Relaxed point defects in Ba2Na2FeTi3Si4O18 (P1)

Each is one defect in a periodic cell, named by the atoms that it adds and removes. Nearby atoms may have rearranged, and its site needn't be the most stable one. Unless it was free, the lattice is the bulk crystal's, which may come from another functional.

One O vacancy (Ba8Fe4Na8O71Si16Ti12, net moment 14 μB), relaxed in r2SCAN+U:
119
Lattice="4.2656 3.5723 -9.915 -6.5555 -3.5295 -9.9109 -17.3743 3.5688 -9.938" pbc="T T T"
Ti -16.96 3.587 -27.044
O -17.003 3.52 -25.365
Fe -12.283 1.626 -24.223
Na -15.041 3.63 -24.17
O -21.26 1.641 -23.023
O -15.88 1.608 -22.999
O -10.421 1.612 -23.024
O -18.454 3.384 -22.998
O -13.048 3.42 -23.015
Si -21.215 1.592 -21.433
Si -15.794 1.591 -21.405
Si -10.382 1.604 -21.424
Ti -18.481 3.523 -21.321
Ti -13.081 3.552 -21.336
O -11.72 4.91 -20.856
O -11.718 2.25 -20.752
O -14.468 4.904 -20.817
O -17.124 2.241 -20.707
O -19.889 2.256 -20.748
O -14.467 2.263 -20.748
O -9.066 2.263 -20.733
Ba -10.385 3.541 -18.464
Ba -15.791 3.578 -18.509
O -14.416 5.817 -17.684
O -11.762 5.807 -17.724
O -9.004 5.824 -17.66
O -17.194 1.339 -17.587
O -19.87 1.392 -17.624
O -14.48 1.373 -17.624
O -11.814 1.378 -17.648
O -8.987 1.362 -17.646
O -6.326 1.38 -17.575
O -3.612 1.351 -17.636
O -13.118 3.598 -17.646
O -7.668 3.595 -17.622
Ti -15.816 -0.005 -17.134
Ti -4.982 0.012 -17.095
Ti -10.417 -0.033 -17.041
Si -18.525 2.036 -16.96
Si -13.127 2.047 -17.013
Si -7.694 2.047 -16.981
Si -2.28 2.049 -17.029
Si -13.087 5.147 -17.035
Si -7.672 5.149 -17.015
O -15.818 -0.126 -15.452
O -4.989 -0.078 -15.413
O -18.575 2.108 -15.374
O -13.124 2.129 -15.414
O -7.693 2.123 -15.384
O -2.244 2.146 -15.434
O -12.985 5.136 -15.437
O -7.567 5.154 -15.419
O -10.483 -0.276 -15.285
O -15.426 3.815 -15.279
O -9.986 3.819 -15.3
O -4.572 3.823 -15.301
Fe -5.686 -1.946 -14.3
Na -8.476 0.024 -14.278
Na -3.031 0.009 -14.265
Na -13.875 0.058 -14.288
Na -16.5 1.858 -14.325
Na -11.153 1.909 -14.29
Ti -13.831 3.587 -14.252
Ti -3.018 3.637 -14.332
Fe -11.131 5.105 -14.329
Na -5.735 1.931 -14.245
Ti -8.428 3.595 -14.239
Fe -11.281 -1.687 -14.125
Na -0.427 1.814 -14.079
O -1.386 3.871 -13.393
O -3.709 2.139 -13.182
O -12.355 3.781 -13.202
O -6.925 3.787 -13.214
O -9.349 -1.986 -13.076
O -6.51 -0.206 -13.114
O -14.59 2.083 -13.127
O -9.222 2.112 -13.126
O 1.586 2.1 -13.101
O -11.989 -0.023 -13.01
O -17.464 3.73 -12.976
Si -3.788 2.04 -11.593
Si -9.287 -1.984 -11.476
Si -14.637 2.025 -11.534
Si -9.216 2.03 -11.534
Si 1.571 2.021 -11.514
Ti -6.535 -0.039 -11.437
Ti -11.959 0.02 -11.33
O -5.15 1.345 -11.043
O -7.88 1.331 -10.922
O -2.481 1.337 -10.924
O 0.226 1.337 -10.898
O -10.556 1.353 -10.898
O -14.663 3.572 -10.905
O -9.233 3.566 -10.88
O -3.816 3.568 -10.928
O 1.546 3.565 -10.856
O -10.602 -1.317 -10.779
O -7.94 -1.313 -10.845
O -5.167 -1.309 -10.807
O -13.321 1.358 -10.835
Ba -17.37 3.549 -10.041
Ba -11.957 3.566 -9.988
Ba -6.518 3.563 -10.012
Ba -1.159 3.558 -9.901
Ba -3.82 0.045 -8.746
Ba -9.242 0.003 -8.612
O -5.24 2.18 -7.928
O -6.568 0.003 -7.775
O -10.622 2.224 -7.815
O -7.895 2.235 -7.828
O -2.422 2.163 -7.784
O 0.229 2.225 -7.755
O -5.194 -2.186 -7.724
O -1.092 -0.004 -7.683
Si -6.544 1.577 -7.199
Si -1.105 1.556 -7.085
O -6.46 1.591 -5.599
O -1.081 1.561 -5.484
Ti -1.539 0.06 -4.04
